Relaxed surfaces of LaYAl2O6 (Pbcm)

Miller indices refer to the conventional cell with roughly a = 5.3 Å, b = 5.3 Å, c = 15.0 Å. A slab's termination, or an adsorbate's site, needn't be the most stable one. Unless it was free, the lattice is the bulk crystal's, which may come from another functional.

A (001) slab with La4O6 beyond the crystal's formula (16 Al, 12 La, 54 O and 8 Y atoms), relaxed in r2SCAN:
90
Lattice="7.5063 0 0 0.0222 7.5062 0 0 0 34.0697" pbc="T T F"
O 5.824 5.658 8.045
La 0.053 5.654 9.358
La 4.086 5.741 9.371
O 1.638 3.772 9.463
O 2.043 7.381 9.463
O 5.43 0.359 9.634
La 0.032 1.922 9.647
O 5.75 3.352 9.617
La 3.807 1.952 9.671
O 5.944 5.627 11.117
O 3.748 4.058 11.174
O 7.504 0.306 11.274
O 2.165 1.867 11.288
Al 1.883 3.757 11.418
Al 1.88 7.456 11.409
Al 5.6 3.746 11.466
Al 5.644 7.489 11.474
O 7.502 3.442 11.713
O 1.594 5.608 11.692
O 3.764 7.221 11.688
O 5.324 1.876 11.846
O 1.665 0.278 13.276
Y 3.563 1.68 13.321
Y 7.331 1.697 13.31
O 2.221 3.561 13.266
O 5.425 4.163 13.264
Y 7.394 5.442 13.267
Y 3.559 5.495 13.258
O 5.979 7.238 13.28
O 5.403 1.86 14.845
O 7.494 3.521 14.837
O 1.652 5.607 14.858
O 3.757 7.266 14.856
Al 1.87 3.723 15.1
Al 5.602 3.75 15.094
Al 1.858 7.475 15.112
Al 5.632 7.458 15.11
O 7.491 0.203 15.323
O 2.076 1.862 15.307
O 3.753 3.948 15.322
O 5.846 5.617 15.364
O 5.447 0.189 17.04
La 0.011 1.871 17.029
La 3.743 1.894 17.035
O 5.821 3.572 17.04
O 1.707 3.934 17.03
La 3.785 5.612 17.034
La 7.517 5.635 17.041
O 2.081 7.317 17.03
O 1.682 1.889 18.706
O 3.776 3.559 18.748
O 0.038 7.303 18.747
O 5.453 5.645 18.763
Al 1.896 0.048 18.959
Al 5.671 0.032 18.958
Al 1.927 3.757 18.975
Al 5.658 3.784 18.97
O 3.772 0.24 19.213
O 5.877 1.9 19.212
O 0.034 3.986 19.233
O 2.126 5.646 19.225
Y 3.965 5.826 20.748
O 1.55 0.268 20.789
Y 3.969 2.011 20.812
Y 0.135 2.064 20.802
O 2.103 3.343 20.805
O 5.307 3.945 20.804
Y 0.197 5.81 20.76
O 5.863 7.229 20.794
O 2.204 5.63 22.224
O 3.764 0.285 22.381
O 5.934 1.898 22.378
O 0.027 4.065 22.357
Al 1.884 0.017 22.596
Al 1.928 3.76 22.603
Al 5.648 0.05 22.661
Al 5.646 3.749 22.652
O 5.363 5.639 22.782
O 0.025 7.2 22.795
O 3.781 3.448 22.896
O 1.584 1.879 22.952
La 3.721 5.555 24.398
La 7.497 5.584 24.423
O 2.099 7.148 24.435
O 1.778 4.155 24.453
O 5.486 0.125 24.607
O 5.89 3.735 24.607
La 3.442 1.766 24.699
La 7.476 1.852 24.712
O 1.705 1.848 26.025

A (001) slab with Al4La4O12 beyond the crystal's formula (20 Al, 12 La, 60 O and 8 Y atoms), relaxed in r2SCAN:
100
Lattice="5.2999 0 0 0 10.6312 0 0 0 35.0325" pbc="T T F"
O 2.478 2.841 7.89
O 1.133 10.519 7.975
Al 1.33 1.564 8.233
O 4.619 5.301 8.212
Al 3.917 3.73 8.281
O 5.165 2.512 8.388
La 1.186 4.192 9.943
La 4.002 6.747 9.894
La 1.367 9.364 9.88
O 1.635 6.638 10.007
O 3.755 9.264 10.017
O 1.625 1.34 10.066
O 3.572 3.854 10.091
La 3.993 1.282 10.151
O 5.069 5.503 11.618
O 5.176 0.148 11.741
O 0.198 2.852 11.673
O 0.208 8.142 11.686
Al 3.95 3.95 11.945
Al 1.316 6.631 11.911
Al 4.013 9.229 11.928
Al 1.339 1.315 11.963
O 2.431 5.095 12.21
O 2.834 7.768 12.234
O 2.516 10.442 12.175
O 2.864 2.422 12.272
O 4.38 4.093 13.749
O 0.913 6.707 13.745
Y 1.361 9.049 13.724
Y 3.958 1.056 13.809
O 0.928 1.413 13.767
Y 1.348 3.75 13.775
Y 3.942 6.409 13.752
O 4.377 9.361 13.761
O 2.81 2.476 15.333
O 2.496 5.134 15.324
O 2.796 7.788 15.319
O 2.495 10.445 15.319
Al 1.312 1.291 15.592
Al 3.992 3.952 15.585
Al 1.305 6.603 15.578
Al 3.991 9.25 15.587
O 5.144 0.133 15.816
O 0.151 2.791 15.809
O 5.152 5.443 15.818
O 0.148 8.098 15.812
O 1.588 1.331 17.517
La 3.993 1.335 17.527
La 1.309 3.993 17.517
O 3.712 3.988 17.518
O 1.588 6.643 17.515
La 3.991 6.639 17.516
La 1.307 9.296 17.505
O 3.712 9.3 17.515
O 5.152 2.533 19.221
O 0.148 5.188 19.215
O 5.149 7.84 19.223
O 0.155 10.498 19.216
Al 1.309 1.381 19.446
Al 1.308 6.679 19.447
Al 3.988 9.34 19.44
Al 3.995 4.028 19.454
O 2.805 0.186 19.714
O 2.504 2.843 19.713
O 2.804 5.498 19.709
O 2.49 8.155 19.699
Y 1.342 9.575 21.223
O 0.922 1.27 21.271
Y 3.939 1.582 21.309
O 4.387 3.924 21.288
Y 1.357 4.222 21.28
O 0.92 6.538 21.283
Y 3.952 6.881 21.257
O 4.372 9.218 21.266
O 2.466 2.863 22.799
O 2.869 5.536 22.823
O 2.435 8.209 22.761
O 2.784 0.19 22.857
Al 1.287 1.402 23.104
Al 3.984 4 23.122
Al 1.35 6.681 23.087
Al 3.961 9.316 23.069
O 5.092 2.489 23.346
O 0.124 10.483 23.292
O 0.231 5.128 23.414
O 5.101 7.779 23.36
O 1.728 6.777 24.941
La 1.307 9.349 24.881
O 1.545 1.367 25.015
O 3.665 3.993 25.025
O 3.675 9.291 24.966
La 1.298 3.885 25.138
La 4.114 6.439 25.09
La 3.933 1.267 25.152
O 0.134 8.12 26.645
O 0.681 5.33 26.821
Al 1.383 6.901 26.752
Al 3.97 9.067 26.8
O 4.167 0.112 27.057
O 2.822 7.79 27.143

A (001) slab (16 Al, 8 La, 48 O and 8 Y atoms), relaxed in r2SCAN:
80
Lattice="5.3156 0 0 0 10.5998 0 0 0 30.6549" pbc="T T F"
O 3.931 6.992 7.794
O 1.273 8.908 7.794
La 1.385 6.647 7.976
La 4.042 9.253 7.976
O 0.008 0.196 9.353
O 2.666 5.104 9.353
O 0.157 5.414 9.507
O 2.814 10.485 9.507
Al 3.919 6.461 9.634
Al 1.261 9.438 9.634
Al 3.959 1.331 9.917
Al 1.301 3.969 9.917
O 2.448 7.784 9.955
O 5.106 8.116 9.955
O 2.551 2.539 10.122
O 5.208 2.761 10.122
O 4.022 6.215 11.514
Y 1.056 6.706 11.543
Y 3.713 9.193 11.543
O 1.364 9.684 11.514
O 4.088 0.864 11.632
Y 1.141 1.355 11.567
Y 3.799 3.945 11.567
O 1.43 4.435 11.632
O 2.504 2.507 13.139
O 5.162 2.793 13.139
O 2.465 7.806 13.093
O 5.122 8.094 13.093
Al 3.963 1.302 13.42
Al 1.306 3.997 13.42
Al 3.932 6.599 13.381
Al 1.275 9.301 13.381
O 0.111 5.449 13.617
O 2.769 10.45 13.617
O 0.128 0.135 13.665
O 2.786 5.164 13.665
La 1.339 1.305 15.331
O 3.985 1.601 15.338
O 1.327 3.698 15.338
La 3.997 3.995 15.331
La 1.319 6.605 15.323
O 3.989 6.901 15.317
O 1.331 8.998 15.317
La 3.977 9.295 15.323
O 2.547 0.149 17.038
O 5.205 5.15 17.038
O 2.53 5.435 16.989
O 5.188 10.464 16.989
Al 4.01 6.602 17.234
Al 1.352 9.297 17.234
Al 4.041 1.299 17.274
Al 1.383 4.001 17.274
O 0.154 7.807 17.516
O 2.812 8.093 17.516
O 0.193 2.506 17.562
O 2.851 2.794 17.562
O 3.885 6.164 19.023
O 1.227 9.735 19.023
O 3.952 0.915 19.141
Y 1.602 1.406 19.112
Y 4.26 3.893 19.112
O 1.294 4.384 19.141
Y 1.516 6.655 19.088
Y 4.174 9.245 19.088
O 0.107 7.839 20.533
O 2.765 8.061 20.533
O 0.21 2.484 20.7
O 2.867 2.816 20.7
Al 4.015 6.631 20.738
Al 1.357 9.269 20.738
Al 4.054 1.161 21.021
Al 1.397 4.139 21.021
O 2.501 0.114 21.148
O 5.159 5.186 21.148
O 2.65 5.496 21.302
O 5.308 10.404 21.302
La 1.273 1.347 22.679
La 3.931 3.953 22.679
O 4.042 1.692 22.861
O 1.384 3.608 22.861

A (001) slab with Al2La4O10 beyond the crystal's formula (18 Al, 12 La, 58 O and 8 Y atoms, net moment 1.6 μB), relaxed in r2SCAN:
96
Lattice="7.5063 0 0 0.0222 7.5062 0 0 0 35.0325" pbc="T T F"
O 3.099 6.24 7.865
Al 1.955 7.489 8.282
O 2.239 1.682 8.36
O 0.232 7.308 8.381
La 0.179 1.905 9.843
La 3.915 5.637 9.92
La 3.841 1.967 9.968
O 5.826 3.558 9.97
La 0.058 5.683 10.016
O 5.275 0.112 10.08
O 1.646 3.969 10.078
O 2.182 7.187 10.126
O 7.503 0.289 11.61
O 2.163 1.86 11.66
O 3.766 4.023 11.689
O 5.92 5.613 11.729
Al 1.858 3.728 11.919
Al 5.641 3.723 11.916
Al 5.626 7.486 11.923
Al 1.88 7.487 11.96
O 5.359 1.867 12.224
O 7.5 3.471 12.224
O 1.597 5.623 12.267
O 3.758 7.227 12.302
Y 7.307 1.737 13.742
O 2.23 3.511 13.747
O 1.622 0.366 13.762
Y 3.611 1.676 13.762
O 5.41 4.07 13.756
Y 7.359 5.427 13.772
Y 3.578 5.463 13.762
O 6.025 7.294 13.751
O 5.402 1.854 15.333
O 7.499 3.517 15.325
O 1.662 5.609 15.329
O 3.756 7.272 15.32
Al 1.872 3.711 15.585
Al 5.599 3.729 15.587
Al 1.856 7.492 15.584
Al 5.638 7.469 15.582
O 7.493 0.187 15.833
O 2.079 1.864 15.822
O 3.749 3.945 15.816
O 5.839 5.614 15.802
O 5.438 0.18 17.515
La 0.019 1.863 17.518
La 3.748 1.885 17.52
O 5.827 3.569 17.514
O 1.701 3.937 17.518
La 3.78 5.621 17.512
La 7.51 5.643 17.515
O 2.091 7.326 17.517
O 1.689 1.892 19.23
O 3.779 3.561 19.217
O 5.449 5.643 19.211
O 0.035 7.319 19.199
Al 5.672 0.015 19.449
Al 1.93 3.777 19.445
Al 5.657 3.796 19.448
Al 1.89 0.037 19.451
O 3.773 0.234 19.712
O 5.866 1.897 19.704
O 0.029 3.989 19.707
O 2.126 5.653 19.699
O 1.504 0.212 21.282
Y 3.951 2.043 21.271
Y 0.169 2.079 21.26
O 2.118 3.437 21.276
O 5.298 3.995 21.285
Y 0.221 5.769 21.29
Y 3.918 5.831 21.27
O 5.906 7.14 21.271
O 3.771 0.28 22.731
O 5.931 1.883 22.765
O 0.028 4.035 22.809
O 2.17 5.64 22.808
Al 1.902 0.02 23.11
Al 5.648 0.02 23.073
Al 1.887 3.783 23.117
Al 5.67 3.779 23.113
O 1.608 1.894 23.303
O 3.763 3.483 23.344
O 5.365 5.647 23.373
O 0.025 7.217 23.423
O 5.346 0.32 24.906
La 7.471 1.824 25.016
O 5.883 3.537 24.954
O 2.253 7.394 24.953
La 3.613 1.869 25.112
O 1.702 3.948 25.063
La 3.688 5.539 25.064
La 7.35 5.601 25.19
O 7.297 0.198 26.652
O 5.289 5.824 26.672
Al 5.574 0.017 26.75
O 4.43 1.266 27.168

A (001) slab with La2O4 beyond the crystal's formula (16 Al, 10 La, 52 O and 8 Y atoms), relaxed in r2SCAN:
86
Lattice="7.5063 0 0 0.0222 7.5062 0 0 0 30.6549" pbc="T T F"
O 5.971 3.763 7.847
O 1.549 3.927 7.849
O 1.917 7.151 7.826
O 5.636 7.325 7.785
La 3.807 5.784 7.921
La 7.507 2.025 7.986
La 0.019 5.696 7.991
O 2.077 1.872 9.53
O 3.74 4.15 9.543
O 7.494 0.297 9.582
Al 1.86 0.024 9.708
Al 5.604 0.004 9.723
Al 1.923 3.711 9.711
Al 5.545 3.72 9.71
O 5.918 5.617 9.703
O 5.432 1.863 9.975
O 1.584 5.628 10.045
O 3.759 7.205 9.965
O 7.51 3.477 10.056
Y 3.653 1.701 11.499
O 1.706 0.351 11.557
Y 7.331 1.718 11.585
O 2.26 3.524 11.568
O 5.366 3.995 11.585
Y 7.33 5.416 11.595
Y 3.584 5.471 11.578
O 5.939 7.331 11.581
O 7.499 3.522 13.134
O 1.661 5.614 13.139
O 5.391 1.856 13.18
O 3.755 7.274 13.161
Al 1.874 3.713 13.394
Al 5.593 3.721 13.411
Al 1.875 7.497 13.388
Al 5.625 7.474 13.399
O 7.499 0.196 13.601
O 2.069 1.867 13.627
O 5.845 5.61 13.592
O 3.745 3.956 13.66
O 5.463 0.168 15.327
La 0.022 1.86 15.33
La 3.752 1.88 15.314
O 5.844 3.575 15.328
O 1.685 3.932 15.327
La 3.776 5.627 15.341
La 7.506 5.647 15.325
O 2.066 7.338 15.328
O 3.783 3.55 16.995
O 5.46 5.639 17.028
O 1.683 1.897 17.063
O 0.03 7.31 17.053
Al 1.936 3.786 17.244
Al 1.903 0.032 17.256
Al 5.654 0.009 17.266
Al 5.654 3.794 17.261
O 3.774 0.232 17.493
O 5.867 1.892 17.516
O 0.03 3.985 17.521
O 2.137 5.65 17.475
O 1.589 0.175 19.074
Y 3.945 2.035 19.076
Y 0.199 2.09 19.06
O 2.162 3.511 19.07
O 5.269 3.982 19.087
Y 0.197 5.788 19.07
O 5.822 7.155 19.098
Y 3.875 5.805 19.156
O 5.945 1.878 20.61
O 0.018 4.029 20.599
O 3.77 0.301 20.69
O 2.096 5.643 20.68
Al 1.983 3.786 20.945
Al 5.606 3.795 20.944
Al 1.925 7.502 20.932
Al 5.669 7.482 20.947
O 1.61 1.889 20.952
O 3.789 3.356 21.111
O 5.451 5.634 21.125
O 0.035 7.209 21.073
La 3.722 1.722 22.734
La 7.509 1.81 22.664
La 0.022 5.481 22.669
O 5.612 0.356 22.829
O 5.98 3.579 22.806
O 1.558 3.744 22.808
O 1.892 0.181 22.87

A (001) slab with La2O4 beyond the crystal's formula (16 Al, 10 La, 52 O and 8 Y atoms, net moment 2 μB), relaxed in r2SCAN:
86
Lattice="7.5063 0 0 0.0222 7.5062 0 0 0 30.6549" pbc="T T F"
O 5.944 3.766 7.841
O 1.931 7.143 7.843
O 5.652 7.338 7.782
O 1.531 3.876 7.868
La 3.841 5.801 7.902
La 7.407 2.011 7.978
La 0.016 5.685 7.975
O 2.12 1.867 9.536
O 3.73 4.171 9.541
O 7.505 0.314 9.592
Al 5.529 3.728 9.709
Al 1.906 3.753 9.714
O 5.943 5.609 9.706
Al 1.88 7.475 9.708
Al 5.632 7.495 9.723
O 5.424 1.861 9.958
O 3.761 7.183 9.963
O 0.014 3.439 10.056
O 1.558 5.623 10.066
O 1.723 0.418 11.523
Y 3.698 1.698 11.532
Y 7.303 1.721 11.596
O 2.264 3.498 11.556
O 5.366 3.972 11.587
Y 7.303 5.411 11.602
Y 3.597 5.457 11.584
O 5.923 7.337 11.583
O 7.499 3.528 13.139
O 1.67 5.624 13.109
O 5.399 1.854 13.191
O 3.751 7.284 13.158
Al 1.855 0.003 13.384
Al 1.875 3.708 13.388
Al 5.592 3.72 13.421
Al 5.627 7.47 13.406
O 7.504 0.193 13.585
O 2.067 1.869 13.644
O 5.838 5.608 13.592
O 3.744 3.954 13.653
O 5.47 0.171 15.327
La 0.024 1.858 15.328
La 3.755 1.88 15.32
O 5.843 3.565 15.332
O 1.686 3.941 15.323
La 3.773 5.627 15.335
La 7.505 5.648 15.327
O 2.059 7.335 15.328
O 3.784 3.553 17.002
O 5.461 5.638 17.011
O 1.69 1.899 17.063
O 0.025 7.314 17.07
Al 1.901 0.036 17.249
Al 1.936 3.787 17.234
Al 5.654 3.798 17.267
Al 5.674 7.503 17.271
O 3.777 0.222 17.496
O 5.858 1.883 17.546
O 0.03 3.978 17.516
O 2.129 5.652 17.464
O 1.605 0.17 19.072
Y 3.932 2.049 19.071
Y 0.225 2.095 19.053
O 2.162 3.534 19.068
O 5.265 4.008 19.099
Y 0.225 5.785 19.058
Y 3.83 5.808 19.123
O 5.805 7.089 19.132
O 5.971 1.883 20.589
O 7.514 4.067 20.599
O 3.767 0.323 20.692
O 2.105 5.646 20.697
Al 1.896 0.011 20.932
Al 5.648 0.032 20.947
O 1.585 1.898 20.949
Al 1.999 3.778 20.946
Al 5.623 3.754 20.941
O 3.799 3.335 21.114
O 5.409 5.64 21.119
O 0.023 7.193 21.063
La 0.006 1.821 22.68
La 0.121 5.496 22.677
O 5.597 0.363 22.812
La 3.688 1.705 22.752
O 5.998 3.63 22.787
O 1.584 3.74 22.814
O 1.876 0.168 22.873

A (001) slab with Y2O8 beyond the crystal's formula (16 Al, 8 La, 56 O and 10 Y atoms), relaxed in r2SCAN:
90
Lattice="7.5063 0 0 0.0222 7.5062 0 0 0 33.7848" pbc="T T F"
O 1.705 4.661 8.431
O 4.688 7.425 8.47
O 2.035 0.034 9.323
O 2.232 3.615 9.295
O 5.446 4.314 9.335
O 5.822 7.247 9.303
Y 3.504 1.635 9.547
Y 3.557 5.592 9.516
Y 7.353 5.511 9.616
O 5.275 1.885 11.005
Al 5.585 3.725 11.121
O 7.474 3.714 11.079
O 1.709 5.599 11.056
O 3.775 7.315 11.129
Al 1.807 7.493 11.175
O 7.458 0.04 11.314
Al 5.611 0.063 11.264
O 2.049 1.886 11.334
Al 1.81 3.741 11.266
O 3.709 3.954 11.365
O 5.748 5.674 11.474
La 7.491 1.87 13.055
O 5.766 3.569 13.146
La 3.736 5.64 13.13
O 1.998 7.383 13.128
O 5.511 0.258 13.166
La 3.722 1.905 13.153
O 1.721 3.911 13.159
La 7.465 5.625 13.163
O 1.589 1.908 14.835
O 5.387 5.664 14.826
O 3.748 3.532 14.883
O 7.515 7.279 14.89
Al 5.652 0.045 15.073
Al 1.854 0.066 15.059
Al 1.893 3.776 15.071
Al 5.632 3.804 15.067
O 3.743 0.284 15.285
O 5.869 1.916 15.35
O 7.508 4.04 15.314
O 2.125 5.665 15.31
O 1.549 0.255 16.891
Y 0.136 2.08 16.892
Y 3.931 2.059 16.896
O 2.057 3.435 16.892
O 5.313 4.009 16.894
Y 0.188 5.812 16.888
Y 3.9 5.833 16.893
O 5.821 7.188 16.893
O 2.127 5.669 18.435
O 3.743 0.287 18.471
O 5.867 1.912 18.475
O 7.508 4.037 18.5
Al 5.635 0.022 18.714
Al 1.868 0.05 18.718
Al 1.91 3.798 18.711
Al 5.618 3.819 18.726
O 3.751 3.526 18.895
O 7.512 7.285 18.901
O 1.622 1.911 18.959
O 5.353 5.662 18.95
O 5.463 0.158 20.626
La 3.701 1.872 20.622
O 1.769 4.011 20.619
La 7.486 5.658 20.632
O 2.024 7.322 20.639
La 7.478 1.887 20.655
O 5.74 3.63 20.657
La 3.749 5.623 20.73
O 1.984 1.92 22.311
O 7.451 0.2 22.42
Al 1.869 3.816 22.52
O 3.716 3.793 22.471
O 5.813 5.639 22.451
Al 5.574 7.494 22.519
Al 5.549 3.74 22.61
O 5.451 1.845 22.729
O 0.011 3.562 22.656
Al 1.843 7.478 22.664
O 3.732 7.467 22.706
O 1.533 5.638 22.779
Y 3.589 1.757 24.168
Y 7.268 5.388 24.238
Y 7.299 1.839 24.269
O 1.682 0.561 24.449
O 2.058 3.493 24.482
O 5.8 3.788 24.462
O 5.997 7.369 24.49
O 0.924 3.672 25.314
O 5.447 0.908 25.354

A (001) slab with Y2O8 beyond the crystal's formula (16 Al, 8 La, 56 O and 10 Y atoms, net moment 2 μB), relaxed in r2SCAN:
90
Lattice="7.5063 0 0 0.0222 7.5062 0 0 0 33.7848" pbc="T T F"
O 4.761 0.012 8.425
O 1.7 4.677 8.402
O 2.111 0.046 9.3
O 2.212 3.622 9.299
O 5.419 4.28 9.321
O 5.8 7.21 9.267
Y 3.512 5.558 9.528
Y 3.496 1.699 9.576
Y 7.339 5.405 9.59
O 5.273 1.875 11.004
O 1.69 5.598 11.04
Al 5.57 3.721 11.126
O 7.466 3.693 11.077
O 3.787 7.301 11.133
Al 1.81 7.495 11.154
Al 5.613 0.06 11.297
O 7.461 0.067 11.299
O 2.052 1.888 11.336
Al 1.804 3.741 11.273
O 3.701 3.954 11.367
O 5.767 5.682 11.449
La 7.492 1.871 13.054
O 5.761 3.574 13.14
La 3.737 5.642 13.133
O 1.996 7.38 13.122
O 5.518 0.257 13.174
La 3.719 1.9 13.164
O 1.716 3.917 13.157
La 7.466 5.634 13.155
O 1.59 1.909 14.831
O 5.385 5.665 14.826
O 3.746 3.533 14.883
O 7.516 7.277 14.892
Al 5.654 0.045 15.077
Al 1.852 0.066 15.059
Al 1.891 3.778 15.07
Al 5.632 3.806 15.066
O 3.743 0.285 15.283
O 5.868 1.917 15.349
O 7.507 4.041 15.312
O 2.127 5.667 15.31
O 1.549 0.257 16.892
Y 0.135 2.081 16.892
Y 3.93 2.061 16.898
O 2.055 3.436 16.89
O 5.313 4.01 16.893
Y 0.188 5.814 16.887
Y 3.9 5.834 16.893
O 5.82 7.189 16.894
O 2.126 5.67 18.436
O 3.743 0.288 18.473
O 5.869 1.914 18.475
O 7.507 4.038 18.502
Al 5.633 0.025 18.715
Al 1.867 0.053 18.719
Al 1.912 3.798 18.708
Al 5.616 3.819 18.726
O 3.752 3.524 18.893
O 7.51 7.286 18.902
O 1.621 1.912 18.959
O 5.355 5.662 18.954
O 5.458 0.164 20.628
La 3.702 1.881 20.63
O 1.776 4.011 20.611
La 7.483 5.653 20.62
O 2.019 7.327 20.645
La 7.479 1.889 20.652
O 5.738 3.626 20.662
La 3.749 5.625 20.73
O 2.003 1.929 22.336
O 7.443 0.201 22.418
O 5.816 5.641 22.449
Al 1.871 3.813 22.488
O 3.719 3.82 22.486
Al 5.568 7.494 22.511
Al 5.552 3.741 22.631
O 5.432 1.845 22.745
O 0.023 3.548 22.652
O 3.724 7.446 22.708
Al 1.828 7.474 22.659
O 1.531 5.629 22.78
Y 3.575 1.652 24.195
Y 7.261 5.452 24.209
Y 7.254 1.805 24.257
O 1.655 0.527 24.463
O 2.036 3.457 24.518
O 5.875 3.8 24.485
O 5.976 7.375 24.486
O 5.442 0.924 25.382
O 1.019 3.766 25.36
